Relaxed crystal structures

TlFe2Te2 (Cmmm), relaxed in r2SCAN:
{"group": "Cmmm", "cell": {"a": 5.592, "b": 15.675, "c": 5.869}, "sites": [["Tl", "2a", 0, 0, 0], ["Tl", "2c", 0.5, 0, 0.5], ["Fe", "8m", 0.25, 0.25, 0.2166], ["Te", "4i", 0, 0.3693, 0], ["Te", "4j", 0, 0.1483, 0.5]]}
